Relaxed structures: In0.25Ga0.75As0.8125Sb0.1875/Al0.0625Ga0.9375As on GaAs(001)

Each layer is strained to the substrate's lattice, and an alloy is one quasirandom cell.

Bulk In0.25Ga0.75As0.8125Sb0.1875, strained in its (001) plane (13 As, 12 Ga, 4 In and 3 Sb atoms), relaxed in r2SCAN+rVV10:
32
Lattice="7.9917 0 0 0 7.9917 0 0 0 12.0518" pbc="T T T"
In 0.06 4.009 0.629
Ga 3.944 4.03 0.64
Ga 3.993 7.956 0.743
In 7.968 7.978 0.758
As 2.106 4.121 2.199
As 2.092 7.876 2.226
Sb 5.895 3.996 2.306
As 5.878 7.962 2.337
In 2.125 2.004 3.662
Ga 5.839 1.909 3.811
Ga 2.055 6 3.767
Ga 5.954 6.05 3.88
As 0.045 5.958 5.194
Sb 7.939 2.046 5.273
As 3.966 6.023 5.322
As 4.022 1.957 5.408
Ga 3.934 4.009 6.723
Ga 0.093 4.108 6.789
Ga 3.991 7.968 6.834
In 0 7.892 6.928
As 2.042 4.014 8.279
Sb 5.978 4.027 8.294
As 2.126 7.981 8.375
As 5.864 7.974 8.399
Ga 2.053 2.001 9.749
Ga 5.938 1.94 9.844
Ga 2.067 5.995 9.76
Ga 5.927 6.06 9.86
As 0.026 1.955 11.116
As 0.018 6.038 11.095
As 3.965 1.983 11.329
As 3.979 6.013 11.3

A superlattice of the two layers (2 Al, 43 As, 39 Ga, 7 In and 5 Sb atoms), relaxed in r2SCAN:
96
Lattice="7.9917 0 0 0 7.9917 0 0 0 35.0358" pbc="T T T"
In 0.059 4.01 0.726
Ga 3.946 4.046 0.671
Ga 4.02 7.941 0.788
In 7.933 7.972 0.826
As 2.125 4.124 2.249
As 2.094 7.861 2.244
Sb 5.875 3.996 2.364
As 5.867 7.954 2.412
In 2.127 1.989 3.684
Ga 2.057 6.003 3.808
Ga 5.825 1.907 3.864
Ga 5.948 6.042 3.937
As 0.046 5.96 5.232
Sb 7.941 2.048 5.295
As 4.007 1.952 5.449
As 3.961 6.021 5.366
Ga 3.932 4.005 6.757
Ga 0.099 4.106 6.814
Ga 3.989 7.965 6.87
In 0.001 7.9 6.955
As 2.041 4.012 8.302
Sb 5.982 4.023 8.314
As 2.125 7.981 8.402
As 5.864 7.976 8.422
Ga 2.055 2.003 9.764
Ga 2.065 5.991 9.775
Ga 5.937 1.94 9.865
Ga 5.929 6.059 9.874
As 0.03 1.953 11.122
As 0.02 6.041 11.103
As 3.962 1.992 11.344
As 3.976 6.009 11.31
In 0.058 4.008 12.672
Ga 3.948 4.035 12.714
Ga 3.983 7.958 12.788
In 7.985 7.981 12.812
As 2.091 4.128 14.25
As 2.098 7.887 14.295
Sb 5.914 3.995 14.362
As 5.877 7.964 14.35
In 2.113 2.026 15.724
Ga 5.858 1.889 15.834
Ga 2.047 5.996 15.82
Ga 5.971 6.071 15.897
Sb 7.927 1.978 17.34
As 0.03 6.02 17.256
As 3.989 6.008 17.323
As 4.047 1.983 17.422
Ga 4.02 4.021 18.762
Ga 7.98 4.106 18.781
Al 0.016 7.872 18.837
Ga 3.992 7.965 18.791
As 2.008 4.018 20.17
As 5.993 4.039 20.205
As 2.014 7.965 20.221
As 5.989 7.95 20.208
Ga 1.998 2.007 21.584
Ga 6 1.999 21.574
Ga 2.02 5.98 21.63
Ga 5.977 5.994 21.655
As 0.001 2.001 22.995
As 4.001 2.003 22.995
As 0.008 5.991 23.02
As 3.992 5.99 23.057
Ga 0.003 0.005 24.413
Ga 3.994 0.013 24.43
Ga 0.001 3.992 24.416
Ga 3.996 3.984 24.434
As 1.991 0.007 25.83
As 6.001 0.005 25.828
As 1.992 3.991 25.828
As 6.001 3.992 25.825
Ga 1.989 2.002 27.236
Ga 6.001 2.003 27.235
Ga 1.99 5.992 27.232
Ga 5.999 5.99 27.23
As 3.994 2.004 28.622
As 3.996 5.989 28.627
As 7.991 2.001 28.656
As 7.989 5.992 28.661
Ga 3.998 0.004 30.016
Ga 3.988 3.992 30.038
Al 7.983 0.007 30.062
Ga 0.002 3.99 30.077
As 2.017 0.007 31.427
As 5.967 0.016 31.45
As 2.018 3.99 31.482
As 5.967 3.982 31.459
Ga 5.96 5.996 32.831
Ga 2.037 1.968 32.879
Ga 5.944 1.997 32.897
Ga 2.022 6.023 32.852
As 0.003 1.968 34.207
As 7.975 6.021 34.168
As 4.005 6.022 34.294
As 3.981 1.973 34.388
